Relaxed structures: ZrCu2Ge2

In ZrCu2Ge2, every Ge atom was replaced by Ga, Sn or Pb. Each began in the structure of ZrCu2Ge2, and the atoms and the lattice relaxed within its symmetry.

ZrCu2Ge2 (I4/mmm), relaxed in PBEsol (our DFT code):
{"group": "I4/mmm", "cell": {"a": 3.784, "c": 10.563}, "sites": [["Cu", "4d", 0, 0.5, 0.25], ["Ge", "4e", 0, 0, 0.3868], ["Zr", "2a", 0, 0, 0]]}

ZrCu2Ge2 (I4/mmm), relaxed in LDA (VASP):
{"group": "I4/mmm", "cell": {"a": 3.763, "c": 10.498}, "sites": [["Cu", "4d", 0, 0.5, 0.25], ["Ge", "4e", 0, 0, 0.3863], ["Zr", "2a", 0, 0, 0]]}

ZrCu2Ge2 (I4/mmm), relaxed in r2SCAN+SOC (our DFT code):
{"group": "I4/mmm", "cell": {"a": 3.816, "c": 10.579}, "sites": [["Cu", "4d", 0, 0.5, 0.25], ["Ge", "4e", 0, 0, 0.3866], ["Zr", "2a", 0, 0, 0]]}

ZrCu2Ge2 (I4/mmm), relaxed in OFR2 (VASP):
{"group": "I4/mmm", "cell": {"a": 3.795, "c": 10.564}, "sites": [["Cu", "4d", 0, 0.5, 0.25], ["Ge", "4e", 0, 0, 0.3868], ["Zr", "2a", 0, 0, 0]]}

ZrCu2Ge2 (I4/mmm), relaxed in HSE06 (our DFT code):
{"group": "I4/mmm", "cell": {"a": 3.812, "c": 10.67}, "sites": [["Cu", "4d", 0, 0.5, 0.25], ["Ge", "4e", 0, 0, 0.388], ["Zr", "2a", 0, 0, 0]]}

ZrCu2Ga2 (I4/mmm), relaxed in PBEsol (our DFT code):
{"group": "I4/mmm", "cell": {"a": 3.831, "c": 10.292}, "sites": [["Cu", "4d", 0, 0.5, 0.25], ["Ga", "4e", 0, 0, 0.3859], ["Zr", "2a", 0, 0, 0]]}

ZrCu2Ga2 (I4/mmm), relaxed in LDA (VASP):
{"group": "I4/mmm", "cell": {"a": 3.801, "c": 10.172}, "sites": [["Cu", "4d", 0, 0.5, 0.25], ["Ga", "4e", 0, 0, 0.3856], ["Zr", "2a", 0, 0, 0]]}

ZrCu2Ga2 (I4/mmm), relaxed in OFR2 (VASP):
{"group": "I4/mmm", "cell": {"a": 3.833, "c": 10.296}, "sites": [["Cu", "4d", 0, 0.5, 0.25], ["Ga", "4e", 0, 0, 0.386], ["Zr", "2a", 0, 0, 0]]}

ZrCu2Ga2 (I4/mmm), relaxed in HSE06 (our DFT code):
{"group": "I4/mmm", "cell": {"a": 3.879, "c": 10.381}, "sites": [["Cu", "4d", 0, 0.5, 0.25], ["Ga", "4e", 0, 0, 0.386], ["Zr", "2a", 0, 0, 0]]}

ZrCu2Sn2 (I4/mmm), unstable to distortion according to a learned potential, relaxed in PBEsol (our DFT code):
{"group": "I4/mmm", "cell": {"a": 3.922, "c": 12.012}, "sites": [["Cu", "4d", 0, 0.5, 0.25], ["Sn", "4e", 0, 0, 0.3859], ["Zr", "2a", 0, 0, 0]]}

ZrCu2Sn2 (I4/mmm), unstable to distortion according to a learned potential, relaxed in LDA (VASP):
{"group": "I4/mmm", "cell": {"a": 3.9, "c": 11.883}, "sites": [["Cu", "4d", 0, 0.5, 0.25], ["Sn", "4e", 0, 0, 0.3852], ["Zr", "2a", 0, 0, 0]]}

ZrCu2Sn2 (I4/mmm), unstable to distortion according to a learned potential, relaxed in r2SCAN+SOC (our DFT code):
{"group": "I4/mmm", "cell": {"a": 3.964, "c": 12.024}, "sites": [["Cu", "4d", 0, 0.5, 0.25], ["Sn", "4e", 0, 0, 0.3852], ["Zr", "2a", 0, 0, 0]]}

ZrCu2Sn2 (I4/mmm), unstable to distortion according to a learned potential, relaxed in OFR2 (VASP):
{"group": "I4/mmm", "cell": {"a": 3.929, "c": 12.062}, "sites": [["Cu", "4d", 0, 0.5, 0.25], ["Sn", "4e", 0, 0, 0.3858], ["Zr", "2a", 0, 0, 0]]}

ZrCu2Sn2 (I4/mmm), unstable to distortion according to a learned potential, relaxed in HSE06 (our DFT code):
{"group": "I4/mmm", "cell": {"a": 3.969, "c": 12.039}, "sites": [["Cu", "4d", 0, 0.5, 0.25], ["Sn", "4e", 0, 0, 0.3864], ["Zr", "2a", 0, 0, 0]]}

ZrCu2Pb2 (I4/mmm), held on the lattice of ZrCu2Ge2, relaxed in r2SCAN (our DFT code):
{"group": "I4/mmm", "cell": {"a": 3.816, "c": 10.578}, "sites": [["Cu", "4d", 0, 0.5, 0.25], ["Pb", "4e", 0, 0, 0.381], ["Zr", "2a", 0, 0, 0]]}

ZrCu2Pb2 (I4/mmm), held on the lattice of ZrCu2Ge2, relaxed in PBEsol (our DFT code):
{"group": "I4/mmm", "cell": {"a": 3.784, "c": 10.563}, "sites": [["Cu", "4d", 0, 0.5, 0.25], ["Pb", "4e", 0, 0, 0.3817], ["Zr", "2a", 0, 0, 0]]}

ZrCu2Pb2 (I4/mmm), held on the lattice of ZrCu2Ge2, relaxed in LDA (VASP):
{"group": "I4/mmm", "cell": {"a": 3.763, "c": 10.497}, "sites": [["Cu", "4d", 0, 0.5, 0.25], ["Pb", "4e", 0, 0, 0.3814], ["Zr", "2a", 0, 0, 0]]}

ZrCu2Pb2 (I4/mmm), held on the lattice of ZrCu2Ge2, relaxed in OFR2 (VASP):
{"group": "I4/mmm", "cell": {"a": 3.796, "c": 10.557}, "sites": [["Cu", "4d", 0, 0.5, 0.25], ["Pb", "4e", 0, 0, 0.3815], ["Zr", "2a", 0, 0, 0]]}

ZrCu2Pb2 (I4/mmm), held on the lattice of ZrCu2Ge2, relaxed in HSE06 (our DFT code):
{"group": "I4/mmm", "cell": {"a": 3.813, "c": 10.665}, "sites": [["Cu", "4d", 0, 0.5, 0.25], ["Pb", "4e", 0, 0, 0.382], ["Zr", "2a", 0, 0, 0]]}
